Relaxed surfaces of Na2Mo6S3Se3 (P21/m)

Miller indices refer to the conventional cell with roughly a = 17.0 Å, b = 4.4 Å, c = 8.5 Å, beta = 120.0°. A slab's termination, or an adsorbate's site, needn't be the most stable one. Unless it was free, the lattice is the bulk crystal's, which may come from another functional.

A (20-1) slab (24 Mo, 8 Na, 12 S and 12 Se atoms), relaxed in r2SCAN+rVV10:
56
Lattice="4.4347 0 0 0 16.9654 0 0 0 27.9644" pbc="T T F"
Se 1.109 9.415 7.351
S 1.109 0.982 7.645
Se 3.326 6.414 7.989
Na 1.109 4.174 8.249
Na 1.109 12.909 8.202
S 3.326 15.066 8.174
Mo 3.326 8.943 8.77
Mo 3.326 0.503 8.891
Mo 1.109 7.463 9.112
Mo 1.109 15.99 9.189
Se 3.326 11.453 9.581
S 3.326 2.819 9.779
Mo 1.109 9.961 9.904
Mo 1.109 1.488 10.064
Mo 3.326 7.003 10.566
Mo 3.326 15.479 10.627
Se 1.109 5.527 10.934
S 1.109 14.155 10.905
Mo 3.326 9.515 11.355
Mo 3.326 0.997 11.493
Mo 1.109 8.037 11.69
Mo 1.109 16.473 11.782
S 1.109 1.892 12.515
Se 1.109 10.545 12.483
Na 3.326 4.143 12.787
Na 3.326 12.818 12.771
Se 3.326 7.576 13.136
S 3.326 16.032 13.067
Se 1.109 5.104 14.828
S 1.109 13.613 14.897
Na 1.109 8.537 15.178
Na 1.109 16.827 15.193
S 3.326 10.788 15.449
Se 3.326 2.135 15.481
Mo 3.326 13.172 16.182
Mo 3.326 4.643 16.274
Mo 1.109 11.683 16.471
Mo 1.109 3.165 16.609
Se 3.326 7.153 17.03
S 3.326 15.49 17.059
Mo 1.109 14.167 17.338
Mo 1.109 5.677 17.398
Mo 3.326 11.192 17.901
Mo 3.326 2.719 18.061
S 1.109 9.861 18.185
Se 1.109 1.227 18.383
Mo 3.326 13.656 18.776
Mo 3.326 5.217 18.852
Mo 1.109 12.177 19.073
Mo 1.109 3.737 19.194
Na 3.326 8.506 19.715
S 1.109 14.58 19.79
Na 3.326 16.737 19.763
Se 1.109 6.266 19.976
S 3.326 11.698 20.32
Se 3.326 3.266 20.614

A (100) slab (12 Mo, 4 Na, 6 S and 6 Se atoms), relaxed in r2SCAN+rVV10 with the first 10 atoms held:
28
Lattice="4.4347 0 0 0 8.5225 0 0 0 27.8021" pbc="T T F"
Mo 3.326 5.295 11.433
Mo 1.109 3.812 11.768
Se 1.109 6.315 12.56
Na 3.326 0.045 12.847
Se 3.326 3.351 13.218
S 1.109 0.843 14.901
Na 1.109 4.327 15.326
S 3.326 6.567 15.552
Mo 3.326 0.458 16.194
Mo 1.109 7.496 16.531
Se 1.109 5.234 7.426
Se 3.326 2.234 8.039
Na 1.109 0.042 8.143
Mo 3.326 4.743 8.846
Mo 1.109 3.263 9.181
Se 3.326 7.236 9.67
Mo 1.109 5.751 9.988
Mo 3.326 2.792 10.63
Se 1.109 1.318 10.973
S 3.326 2.814 16.995
Mo 1.109 1.486 17.313
Mo 3.326 7.06 17.983
S 1.109 5.72 18.3
Mo 3.326 1.03 18.77
Mo 1.109 8.08 19.119
Na 3.326 4.175 19.549
S 1.109 1.988 19.746
S 3.326 7.663 20.376

A (001) slab (24 Mo, 8 Na, 12 S and 12 Se atoms), relaxed in r2SCAN+rVV10:
56
Lattice="4.4347 0 0 0 16.9572 0 0 0 27.991" pbc="T T F"
Se 3.326 13.719 7.377
S 3.326 5.313 7.643
Se 1.109 10.719 7.997
S 1.109 2.431 8.193
Na 3.326 8.489 8.225
Na 3.326 0.258 8.251
Mo 1.109 13.24 8.794
Mo 1.109 4.84 8.892
Mo 3.326 11.758 9.13
Mo 3.326 3.364 9.199
Se 1.109 15.75 9.621
S 1.109 7.16 9.76
Mo 3.326 14.251 9.933
Mo 3.326 5.835 10.059
Mo 1.109 2.864 10.641
Mo 1.109 11.289 10.579
S 3.326 1.54 10.926
Se 3.326 9.813 10.941
Mo 1.109 13.795 11.382
Mo 1.109 5.353 11.489
Mo 3.326 12.318 11.71
Mo 3.326 3.865 11.789
S 3.326 6.252 12.514
Se 3.326 14.819 12.507
Na 1.109 0.127 12.727
Na 1.109 8.507 12.853
S 1.109 3.44 13.073
Se 1.109 11.84 13.158
Se 3.326 0.997 14.833
S 3.326 9.398 14.918
Na 3.326 4.33 15.138
Na 3.326 12.71 15.264
S 1.109 6.586 15.477
Se 1.109 14.976 15.484
Mo 1.109 8.973 16.202
Mo 1.109 0.52 16.281
Mo 3.326 7.484 16.502
Mo 3.326 16 16.609
Se 1.109 3.025 17.05
S 1.109 11.298 17.065
Mo 3.326 9.974 17.35
Mo 3.326 1.548 17.412
Mo 1.109 7.002 17.932
Mo 1.109 15.544 18.058
S 3.326 5.678 18.231
Se 3.326 14.045 18.37
Mo 1.109 9.473 18.792
Mo 1.109 1.079 18.861
Mo 3.326 7.997 19.099
Mo 3.326 16.555 19.197
Na 1.109 12.58 19.74
Na 1.109 4.349 19.766
S 3.326 10.407 19.798
Se 3.326 2.118 19.994
S 1.109 7.525 20.348
Se 1.109 16.076 20.614

A (41-2) slab (48 Mo, 16 Na, 24 S and 24 Se atoms), relaxed in r2SCAN+rVV10 with the first 40 atoms held:
112
Lattice="12.3003 0 0 5.9105 15.9025 0 0 0 28.1999" pbc="T T F"
Mo 1.516 1.02 12.231
Mo 4.468 8.974 12.227
S 8.887 12.712 12.175
Se 5.987 4.637 12.29
Mo 11.189 1.511 12.531
Mo 14.142 9.463 12.528
Mo 4.069 6.44 12.839
Mo 7.022 14.392 12.836
Mo 13.743 6.929 13.14
Se 12.224 11.266 13.077
Mo 16.694 14.882 13.135
S 9.324 3.191 13.191
Mo 8.874 0.791 13.69
Mo 11.83 8.736 13.694
S 12.862 2.777 13.887
Na 3.712 3.015 13.872
Se 15.876 10.891 13.886
Na 6.735 11.19 13.856
Se 9.21 9.222 14.003
S 6.355 1.292 14.108
S 8.658 15.799 14.092
Se 5.804 7.869 14.197
Na 8.278 5.901 14.344
Se 11.437 6.2 14.314
Na 11.301 14.076 14.327
S 14.452 14.314 14.313
Mo 0.229 0.398 14.51
Mo 3.183 8.355 14.506
S 5.69 13.9 15.009
Mo 10.619 2.209 15.065
Se 2.789 5.825 15.123
Mo 13.571 10.162 15.06
Mo 7.991 2.699 15.364
Mo 10.944 10.651 15.361
Mo 13.171 7.628 15.672
Mo 16.124 15.58 15.669
Se 9.026 12.454 15.91
Mo 7.586 0.168 15.969
S 6.126 4.379 16.025
Mo 10.545 8.117 15.973
Se 6.325 8.753 7.382
S 3.28 0.804 7.561
Mo 5.983 6.311 8.114
Mo 8.879 14.351 8.139
Se 3.3 6.764 8.367
S 6.315 14.784 8.508
Na 2.783 3.384 8.747
Se 5.668 3.793 8.652
Na 5.826 11.384 8.727
S 8.596 11.981 8.71
Mo 7.588 7.66 9.322
Mo 10.486 15.705 9.355
Mo 5.043 8.248 9.649
Mo 2.043 0.346 9.687
Mo 7.267 5.34 9.931
Mo 10.188 13.366 9.942
Se 15.431 10.072 10.249
Mo 4.665 5.673 10.3
Mo 7.59 13.671 10.311
S 12.489 2.027 10.377
Mo 15.045 7.525 10.832
Mo 17.977 15.495 10.843
S 3.688 1.617 11.086
Se 6.75 9.66 11.057
Se 9.027 6.686 11.243
Se 12.416 8.046 11.161
Na 9.703 10.017 11.2
S 11.819 14.712 11.203
S 9.539 0.114 11.294
Na 6.587 1.807 11.302
Se 2.314 5.007 11.481
S 5.331 13.122 11.494
Na 11.413 4.836 11.613
Na 14.257 13.132 11.639
Mo 6.422 7.143 11.668
Mo 9.354 15.123 11.689
Mo 5.659 1.968 16.511
Mo 8.591 9.948 16.532
Na 13.056 3.959 16.561
Na 15.901 12.255 16.587
S 9.682 3.969 16.706
Se 12.699 12.084 16.719
S 11.864 1.074 16.905
Na 8.426 15.284 16.898
S 3.194 2.379 16.997
Na 5.31 7.074 17
Se 14.898 9.045 17.039
Se 5.986 10.405 16.957
Se 8.263 7.431 17.143
S 11.325 15.474 17.114
Mo 9.336 1.596 17.357
Mo 12.269 9.565 17.368
S 14.824 15.064 17.823
Mo 7.423 3.42 17.889
Mo 10.348 11.418 17.9
Se 11.883 7.019 17.951
Mo 4.825 3.725 18.258
Mo 7.746 11.751 18.269
Mo 7.06 0.843 18.513
Mo 9.97 8.843 18.551
Mo 4.527 1.386 18.845
Mo 7.425 9.431 18.878
S 6.417 5.11 19.49
Na 9.187 5.707 19.473
Se 9.345 13.298 19.548
Na 12.23 13.707 19.453
S 8.698 2.307 19.692
Se 11.713 10.327 19.833
Mo 6.135 2.74 20.061
Mo 9.03 10.78 20.086
S 5.823 0.384 20.639
Se 8.688 8.338 20.818

A (012) slab (48 Mo, 16 Na, 24 S and 24 Se atoms), relaxed in r2SCAN+rVV10 with the first 40 atoms held:
112
Lattice="12.3003 0 0 -5.8993 15.898 0 0 0 28.1628" pbc="T T F"
Se 2.606 3.252 12.25
Mo -1.356 5.56 12.216
S -0.444 11.261 12.161
Mo -4.303 13.507 12.217
Mo 8.633 4.219 12.515
Mo 5.682 12.175 12.517
Mo -0.015 3.373 12.813
Mo -2.963 11.315 12.811
Mo 9.974 2.032 13.113
Se 6.012 4.34 13.079
Mo 7.022 9.983 13.111
S 3.163 12.229 13.167
Mo 7.347 2.16 13.673
Mo 4.394 10.114 13.671
Na 1.882 0.581 13.785
Se 9.026 6.433 13.886
Na -0.999 8.699 13.932
S 6.131 14.213 13.878
Se 5.042 0.811 13.976
S 2.151 8.876 14.092
S -2.631 13.427 14.071
Se 0.378 5.594 14.186
Na 0.52 13.604 14.23
S 5.69 8.09 14.285
Se 2.795 15.871 14.277
Na 3.538 5.825 14.378
Mo 10.373 4.245 14.49
Mo 7.427 12.189 14.492
S -3.642 10.075 14.996
Se -0.592 2.066 15.084
Mo 7.747 4.373 15.05
Mo 4.799 12.32 15.051
Mo 5.435 3.032 15.35
Mo 2.484 10.988 15.351
Mo 9.088 2.186 15.647
Mo 6.139 10.129 15.646
Mo 6.776 0.845 15.947
Se 2.814 3.153 15.913
Mo 3.824 8.797 15.946
S -0.035 11.042 16.001
Se 0.186 6.637 7.379
S -2.829 14.479 7.537
Mo 1.524 4.566 8.099
Mo -1.551 12.472 8.105
Se -0.81 3.156 8.339
S -3.772 11.148 8.491
Se 2.931 2.452 8.622
Na 1.039 0.225 8.745
Na -1.96 8.249 8.718
S -0.238 10.48 8.665
Mo 1.85 6.629 9.321
Mo -1.176 14.542 9.318
Mo -0.456 5.405 9.639
Mo -3.468 13.328 9.667
Mo 3.129 4.664 9.918
Mo 0.098 12.558 9.894
Se 9.203 5.531 10.239
Mo 0.935 3.204 10.271
Mo -2.072 11.127 10.289
S 6.337 13.412 10.363
Mo 10.574 3.347 10.808
Mo 7.59 11.284 10.825
Na 4.905 1.585 11.131
Se 8.231 2.02 11.136
Se -0.089 7.581 11.065
S 0.495 14.629 11.149
S -3.029 15.365 11.054
Se 3.574 6.831 11.25
S 5.342 10.055 11.275
Se -0.419 1.153 11.441
Na 1.972 9.685 11.37
S 8.867 9.248 11.471
Na 3.387 14.852 11.54
Na 6.605 7.046 11.647
Mo 1.312 5.453 11.659
Mo -1.664 13.382 11.657
Mo 4.108 0.953 16.504
Mo 1.185 8.921 16.506
Na 5.216 15.257 16.515
Na 8.434 7.451 16.622
Se 5.839 5.252 16.722
S 2.954 13.055 16.692
Na -2.451 12.618 16.793
S 6.479 12.248 16.888
Se -4.053 15.473 16.913
Se 9.49 4.385 17.027
Na 0.515 4.821 17.032
S -0.974 7.674 17.013
S 2.55 6.939 17.109
Se -0.391 14.723 17.098
Mo 4.231 11.019 17.338
Mo 7.146 3.059 17.355
S 5.484 8.891 17.799
Se 8.518 0.874 17.924
Mo 4.485 3.202 17.892
Mo 1.593 11.177 17.874
Mo 2.291 1.742 18.244
Mo -0.577 9.745 18.268
Mo 5.876 1 18.524
Mo 2.988 8.975 18.496
Mo 0.697 7.761 18.844
Mo -2.329 15.674 18.842
Na 4.381 6.18 19.418
Na 1.481 14.054 19.445
Se 2.489 3.953 19.541
S -0.241 11.823 19.497
S 3.293 11.155 19.672
Se 6.23 3.249 19.824
Mo 3.896 1.839 20.064
Mo 1.072 9.831 20.058
S 2.35 7.824 20.625
Se -0.665 15.666 20.784

A (210) slab (36 Mo, 12 Na, 18 S and 18 Se atoms), relaxed in r2SCAN+rVV10 with the first 36 atoms held:
84
Lattice="8.5225 0 0 0.0081 17.1382 0 0 0 26.6316" pbc="T T F"
Se 2.216 0.336 11.205
Mo 3.812 4.649 11.222
Mo 8.08 13.217 11.221
S 6.567 9.034 11.283
Mo 4.718 1.014 11.615
Se 6.315 5.327 11.632
Mo 0.458 9.584 11.616
S 1.972 13.767 11.554
Se 7.222 1.692 12.025
S 2.82 10.279 12.036
Mo 2.783 2.542 12.539
Mo 7.047 11.117 12.543
S 0.843 7.33 12.843
Se 5.188 15.764 12.762
Mo 5.295 3.216 12.946
Mo 1.043 11.782 12.945
Na 8.494 16.081 12.954
Na 4.327 7.694 13.064
Na 4.211 12.812 13.568
Mo 3.235 0.152 13.685
Na 0.045 4.425 13.678
Mo 7.496 8.725 13.687
S 7.696 13.176 13.788
Se 3.351 4.743 13.87
Mo 5.747 0.826 14.092
Mo 1.492 9.389 14.089
Se 1.308 1.676 14.607
S 5.719 10.227 14.596
Mo 3.812 2.354 15.017
Mo 8.08 10.922 15.016
Se 2.224 15.179 14.999
S 6.567 6.739 15.078
S 1.972 11.472 15.349
Se 6.315 3.032 15.427
Mo 0.458 7.289 15.41
Mo 4.727 15.857 15.409
Se 2.272 2.634 7.407
S 6.618 11.225 7.567
Mo 4.697 3.372 7.881
Mo 0.437 11.88 7.92
Se 7.173 4.036 8.192
S 2.788 12.525 8.306
Mo 2.893 4.755 8.699
Mo 7.164 13.289 8.726
Se 5.185 0.903 9.004
Na 8.452 1.334 9.139
Mo 5.186 5.416 9.083
S 0.857 9.564 9.12
Mo 0.942 13.941 9.109
Na 4.298 10.128 9.245
Mo 3.225 2.419 9.864
Mo 7.482 10.97 9.897
S 7.673 15.382 9.94
Se 3.344 6.99 9.959
Na 0.19 6.624 10.098
Na 4.285 14.889 10.119
Mo 5.781 3.123 10.281
Mo 1.519 11.66 10.305
Se 1.33 3.943 10.82
S 5.73 12.479 10.84
S 2.809 8.027 15.792
Se 7.209 16.564 15.812
Mo 7.02 8.846 16.326
Mo 2.75 0.245 16.35
Na 4.254 5.617 16.512
Na 8.348 13.882 16.533
S 0.865 5.124 16.692
Mo 1.056 9.536 16.735
Se 5.194 13.516 16.673
Mo 5.306 0.949 16.767
Na 4.241 10.378 17.387
Na 0.078 2.034 17.493
Mo 7.597 6.565 17.523
S 7.681 10.942 17.511
Mo 3.352 15.091 17.548
Se 3.346 2.465 17.628
Mo 1.375 7.217 17.905
Mo 5.646 15.752 17.933
S 5.751 7.981 18.325
Se 1.366 16.47 18.44
Mo 8.101 8.626 18.712
Mo 3.841 17.134 18.751
S 1.92 9.281 19.065
Se 6.258 0.734 19.225

A (21-1) slab (36 Mo, 12 Na, 18 S and 18 Se atoms), relaxed in r2SCAN+rVV10 with the first 36 atoms held:
84
Lattice="9.6072 0 0 -2.0399 15.1842 0 0 0 26.64" pbc="T T F"
Mo 0.805 0.105 11.22
Mo 4.587 7.703 11.218
Se 1.437 11.052 11.209
S 7.331 3.317 11.286
Mo 6.756 0.915 11.621
Se 4.083 5.152 11.631
Mo 0.934 8.501 11.623
S 7.796 12.887 11.555
Se 0.43 5.942 12.039
S 4.29 13.691 12.038
Mo 8.99 1.967 12.542
Mo 3.162 9.562 12.539
Se 8.209 9.152 12.78
S 4.554 1.557 12.85
Mo 2.65 7.007 12.949
Mo 6.431 14.601 12.947
Na 7.016 5.906 13.009
Na 1.28 13.716 12.998
Na 2.194 3.509 13.642
Na 6.065 11.319 13.631
Mo 6.649 2.624 13.693
Mo 0.823 10.217 13.691
S 0.959 0.483 13.79
Se 4.872 8.072 13.86
Mo 6.131 0.074 14.098
Mo 0.311 7.663 14.101
S 8.791 3.534 14.602
Se 3.043 11.282 14.601
Mo 8.365 1.125 15.019
Mo 2.54 8.723 15.017
Se -0.61 12.073 15.009
S 5.284 4.337 15.085
Mo 4.709 1.936 15.42
Se 2.036 6.172 15.431
Mo -1.113 9.521 15.423
S 5.749 13.908 15.354
Se 3.463 9.963 7.401
S 9.25 2.316 7.571
Mo 3.037 7.463 7.881
Mo 6.783 15.106 7.921
Se 2.522 4.943 8.209
S 6.341 12.722 8.293
Mo 1.267 0.93 8.727
Mo 5.082 8.458 8.688
Se 0.625 8.134 9.01
S 6.546 0.551 9.129
Mo 4.648 6.113 9.085
Mo -1.187 13.754 9.099
Na -0.416 4.897 9.156
Na 3.435 12.617 9.211
Mo 8.656 1.644 9.901
Se 6.877 7.067 9.941
Mo 2.849 9.214 9.861
S 0.9 14.731 9.94
Na 7.955 10.28 10.067
Na 4.026 2.395 10.174
Mo 2.341 6.611 10.288
Mo 6.112 14.225 10.304
S 1.184 2.533 10.846
Se 5.057 10.244 10.807
Se 8.024 6.98 15.833
S 2.29 14.691 15.794
Mo 6.969 2.999 16.336
Mo 1.132 10.614 16.352
Na -0.553 14.829 16.466
Na 5.125 6.945 16.573
Mo 6.464 0.396 16.739
S 2.573 2.493 16.7
Se 6.203 10.157 16.699
Mo 0.625 8.011 16.779
Na 0.038 4.607 17.429
S 8.574 1.489 17.511
Mo 4.66 3.471 17.541
Na 3.89 12.328 17.484
Se 2.848 9.09 17.63
Mo -1.175 11.112 17.555
Mo 4.246 1.11 17.913
Mo 7.999 8.767 17.952
S 6.74 4.502 18.347
Se 0.951 12.282 18.431
Mo 6.297 2.118 18.719
Mo 0.437 9.761 18.759
S 3.831 14.909 19.069
Se 0.011 7.262 19.24

A (011) slab (36 Mo, 12 Na, 18 S and 18 Se atoms), relaxed in r2SCAN+rVV10 with the first 36 atoms held:
84
Lattice="9.6072 0 0 2.0542 15.1822 0 0 0 26.6141" pbc="T T F"
Se 8.209 6.292 11.21
Mo 3.162 6.767 11.206
Mo 8.997 14.354 11.207
S 4.561 13.845 11.269
S 10.573 12.446 11.545
Mo 9.919 4.342 11.608
Se 4.872 4.817 11.604
Mo 6.138 11.937 11.607
Se 2.036 2.385 12.013
S 7.796 10.139 12.019
Mo 10.43 6.758 12.531
Mo 6.656 14.347 12.532
Se 7.99 2.866 12.762
S 4.29 10.593 12.839
Mo 2.54 4.801 12.932
Mo 8.372 12.386 12.931
Na 2.201 15.139 12.932
Na 6.065 7.742 13.031
Na 4.969 2.349 13.583
Mo 8.494 5.289 13.682
Na 10.887 10.134 13.682
Mo 4.716 12.887 13.683
S 8.798 14.68 13.775
Se 3.043 7.225 13.852
Mo 0.603 3.332 14.083
Mo 6.431 10.925 14.082
Se 8.997 7.705 14.601
S 5.291 15.134 14.596
Se 6.162 5.274 15.01
Mo 1.115 5.749 15.006
Mo 6.95 13.336 15.007
S 2.514 12.827 15.069
S 8.526 11.427 15.345
Mo 7.872 3.323 15.408
Se 2.825 3.798 15.404
Mo 4.091 10.918 15.407
Se 10.283 7.243 7.389
S 6.531 14.783 7.566
Mo 2.416 5.401 7.867
Mo 8.161 12.978 7.907
Se 4.118 3.471 8.19
S 9.777 11.169 8.268
Mo 6.579 0.032 8.712
Mo 2.845 7.633 8.682
Se 10.021 3.872 8.995
Mo 4.461 5.878 9.071
S 6.294 11.567 9.114
Mo 10.24 13.437 9.076
Na 2.342 1.105 9.156
Na 8.195 8.809 9.161
S 8.698 0.496 9.914
Mo 0.902 6.301 9.852
Se 5.037 8.235 9.941
Mo 6.71 13.896 9.892
Na 6.963 3.196 10.025
Na 3.255 10.953 10.214
Mo 2.667 4.323 10.268
Mo 8.471 11.909 10.291
S 5.246 0.945 10.834
Se 1.417 8.684 10.807
Se 9.616 1.406 15.807
S 5.787 9.146 15.78
Mo 8.366 5.767 16.346
Mo 4.617 13.364 16.323
Na 9.833 14.32 16.4
Na 4.071 6.895 16.589
Se 5.997 1.855 16.673
S 2.335 9.595 16.7
Mo 6.377 11.377 16.722
Mo 0.524 3.789 16.762
Na 2.839 1.282 17.453
Mo 6.572 4.212 17.543
Na 8.691 8.985 17.458
Mo 2.848 11.835 17.538
S 6.794 13.705 17.5
Se 1.012 6.218 17.619
Mo 8.188 2.458 17.932
Mo 4.455 10.059 17.902
S 3.31 14.104 18.347
Se 6.916 6.619 18.424
Mo 8.617 4.689 18.747
Mo 4.926 12.295 18.707
S 6.556 10.489 19.048
Se 0.751 2.847 19.225

A (11-1) slab (36 Mo, 12 Na, 18 S and 18 Se atoms), relaxed in r2SCAN+rVV10 with the first 32 atoms held:
84
Lattice="9.6072 0 0 0.0072 14.6647 0 0 0 27.3853" pbc="T T F"
Mo 8.372 14.327 11.427
S 8.791 2.096 11.648
S 4.29 12.571 11.803
Mo 4.709 0.341 12.024
Se 4.872 6.672 12.107
Mo 0.311 6.215 12.234
S 5.284 2.747 12.323
Mo 0.823 8.788 12.5
Na 6.065 9.867 12.727
Na 1.28 12.346 12.736
Mo 6.431 13.214 12.917
Se 2.036 4.43 13.132
Mo 6.943 1.118 13.187
S 2.507 0.642 13.378
Mo 2.54 7.002 13.393
Se 7.99 5.088 13.731
Se 3.043 9.581 13.655
Mo 8.494 7.667 13.992
S 8.526 14.026 14.007
Mo 4.091 13.551 14.199
Se 8.997 10.239 14.253
Mo 4.602 1.454 14.468
Na 0.146 2.322 14.649
Na 4.969 4.802 14.658
Mo 0.603 5.881 14.886
S 5.749 11.921 15.062
Mo 1.115 8.454 15.151
Se 6.162 7.996 15.278
Mo 6.325 14.328 15.361
S 6.744 2.097 15.582
S 2.243 12.572 15.737
Mo 2.662 0.342 15.958
Se 0.621 8.017 7.434
S 6.344 12.596 7.943
Mo 6.807 0.326 8.189
Mo 2.357 6.309 8.332
S 7.266 2.713 8.458
Mo 2.828 8.669 8.558
Na 7.877 9.864 8.976
Mo 8.429 13.366 8.987
Se 4.018 4.502 9.116
Mo 8.862 1.076 9.24
Na 3.211 12.534 9.202
Mo 4.427 7.038 9.356
S 4.517 0.63 9.512
Se 5.021 9.543 9.607
Se 0.404 5.103 9.821
Mo 0.885 7.684 10.041
S 0.911 14.091 10.072
Se 1.413 10.238 10.319
Mo 6.12 13.533 10.266
Mo 6.626 1.483 10.542
Na 6.951 4.705 10.669
Na 2.304 2.348 10.822
Mo 2.649 5.866 10.933
Mo 3.176 8.47 11.201
S 7.784 11.926 11.161
Se 8.174 7.975 11.354
Se 2.859 6.694 16.031
S 3.25 2.743 16.224
Mo 7.857 6.199 16.184
Mo 8.385 8.803 16.453
Na 8.729 12.321 16.563
Na 4.083 9.963 16.716
Mo 4.407 13.186 16.843
Mo 4.914 1.136 17.119
Se 0.014 4.431 17.066
S 0.515 0.578 17.313
Mo 0.541 6.985 17.345
Se 1.023 9.566 17.564
Se 6.013 5.126 17.778
S 6.516 14.039 17.874
Mo 6.606 7.63 18.029
Mo 2.172 13.592 18.146
Na 7.822 2.134 18.184
Se 7.015 10.167 18.269
Mo 2.604 1.303 18.398
Na 3.157 4.804 18.409
Mo 8.206 6 18.827
S 3.768 11.956 18.927
Mo 8.676 8.36 19.053
Mo 4.227 14.343 19.196
S 4.689 2.073 19.442
Se 0.806 6.651 19.952

A (10-1) slab (24 Mo, 8 Na, 12 S and 12 Se atoms), relaxed in r2SCAN+rVV10 with the first 32 atoms held:
56
Lattice="4.4347 0 0 0 14.6647 0 0 0 33.3734" pbc="T T F"
S 1.109 12.564 12.185
Se 3.326 9.573 12.435
S 3.326 0.634 13.034
Mo 3.326 6.993 13.001
Mo 1.109 8.445 13.454
Se 3.326 4.422 13.567
Mo 1.109 5.871 14.029
Na 3.326 12.338 14.424
Na 1.109 2.313 14.542
Mo 3.326 8.779 14.937
Se 1.109 10.229 15.399
Mo 3.326 6.205 15.513
S 1.109 14.017 15.932
Mo 1.109 7.657 15.966
Se 1.109 5.078 16.532
S 3.326 2.087 16.782
Mo 3.326 14.317 17.261
Se 3.326 7.985 17.441
Mo 1.109 1.107 17.71
S 3.326 11.91 17.908
Mo 1.109 13.203 18.294
Na 1.109 9.856 18.705
Na 3.326 4.79 18.784
Mo 3.326 1.443 19.196
S 1.109 2.736 19.581
Mo 3.326 13.539 19.779
Se 1.109 6.661 20.048
Mo 1.109 0.329 20.229
S 1.109 12.559 20.707
Se 3.326 9.568 20.958
Mo 3.326 6.989 21.524
S 3.326 0.629 21.557
S 1.109 14.11 7.442
S 3.326 2.187 8.338
Mo 3.326 14.384 8.714
Mo 1.109 1.167 9.199
S 3.326 11.946 9.347
Mo 1.109 13.267 9.745
Na 3.326 4.601 10.491
Na 1.109 10.206 10.475
Mo 3.326 1.456 10.693
S 1.109 2.77 11.119
Mo 3.326 13.561 11.237
Se 1.109 6.691 11.476
Mo 1.109 0.343 11.714
Se 3.326 4.409 22.018
Mo 1.109 8.432 22.009
Mo 1.109 5.865 22.545
Na 1.109 2.587 22.687
Na 3.326 11.908 22.68
Mo 3.326 8.725 23.503
Mo 3.326 6.152 24.035
Se 1.109 10.196 23.981
Mo 1.109 7.594 24.526
Se 1.109 5 25.009
Se 3.326 7.893 25.963

A (310) slab (48 Mo, 16 Na, 24 S and 24 Se atoms), relaxed in r2SCAN+rVV10 with the first 65 atoms held:
112
Lattice="8.5225 0 0 0.0081 19.8003 0 0 0 30.8747" pbc="T T F"
Se 7.23 19.526 11.759
Se 5.188 16.376 11.895
Mo 1.492 9.865 11.976
Se 6.315 3.37 12.071
Na 4.211 13.324 12.12
Na 8.494 16.65 12.144
Mo 2.783 0.462 12.427
S 6.567 7.075 12.438
S 7.696 13.64 12.406
S 5.719 10.59 12.634
Mo 0.458 7.551 12.87
Mo 5.295 1.045 12.956
Mo 3.244 17.697 13.094
Mo 8.08 11.192 13.18
S 2.82 8.152 13.416
S 0.843 5.103 13.643
S 1.972 11.668 13.611
Mo 5.755 18.28 13.622
Na 0.045 2.092 13.906
Na 4.327 5.418 13.929
Se 2.224 15.373 13.979
Mo 7.047 8.878 14.074
Se 3.351 2.367 14.155
Se 1.316 19.016 14.291
Mo 4.727 15.96 14.511
Mo 1.043 9.453 14.596
Mo 7.496 6.31 14.738
Mo 3.82 19.603 14.823
Se 7.23 16.547 15.044
Se 5.188 13.396 15.179
Mo 1.492 6.885 15.26
Se 6.315 0.39 15.355
Na 4.211 10.345 15.405
Na 8.494 13.671 15.428
S 6.567 4.095 15.723
S 7.696 10.66 15.691
Mo 2.791 17.283 15.712
S 5.719 7.611 15.918
Mo 0.458 4.571 16.155
Mo 5.303 17.866 16.24
Mo 3.244 14.718 16.378
Mo 8.08 8.212 16.464
S 2.82 5.172 16.7
S 0.843 2.123 16.928
S 1.972 8.688 16.896
Mo 5.755 15.3 16.907
Na 4.327 2.438 17.214
Na 0.053 18.913 17.19
Se 2.224 12.393 17.263
Mo 7.047 5.898 17.359
Se 3.359 19.187 17.44
Se 1.316 16.037 17.575
Mo 4.727 12.98 17.796
Mo 1.043 6.473 17.88
Mo 7.496 3.33 18.023
Mo 3.82 16.624 18.107
Se 7.23 13.567 18.328
Mo 1.492 3.905 18.545
Se 5.188 10.416 18.464
Se 6.323 17.21 18.64
Na 4.211 7.365 18.689
Na 8.494 10.691 18.713
S 6.567 1.115 19.007
S 7.696 7.68 18.975
Mo 2.791 14.303 18.996
Se 2.306 1.604 7.39
Mo 4.712 2.234 8.028
Se 7.172 2.888 8.457
Se 5.241 19.414 8.638
Na 0.045 0.35 8.872
Mo 2.891 3.418 9.1
S 6.593 10.019 9.227
Mo 5.178 4.01 9.616
Mo 0.412 10.568 9.696
Mo 3.241 0.896 9.769
S 2.766 11.118 10.189
Mo 5.787 1.522 10.322
S 0.836 8.035 10.415
Na 4.282 8.599 10.655
Se 2.221 18.356 10.691
Na 0.155 4.956 10.798
Se 3.321 5.364 10.775
Mo 7.149 11.793 10.793
Se 1.335 2.186 11.026
Mo 4.737 18.967 11.193
Mo 0.936 12.343 11.281
Mo 7.467 9.268 11.44
Mo 3.807 2.836 11.539
S 5.708 4.662 19.191
Mo 0.467 1.572 19.43
Mo 5.337 14.888 19.562
Mo 3.362 11.796 19.707
Mo 8.073 5.239 19.767
S 2.808 2.246 19.946
S 1.986 5.74 20.157
Mo 5.664 12.35 20.202
Na 4.271 19.517 20.204
S 0.898 19.01 20.262
Na 0.099 15.789 20.464
Mo 7.017 2.918 20.631
Se 3.383 16.215 20.694
Se 1.39 12.98 20.869
Mo 1.04 3.536 21.172
Mo 7.607 0.446 21.347
Mo 3.87 13.55 21.298
Mo 1.379 1.031 21.855
Se 6.295 14.151 21.91
Na 4.163 3.888 22.013
S 7.633 4.732 22.194
S 5.757 1.634 22.422
Mo 8.091 2.249 22.919
S 1.895 2.826 23.416
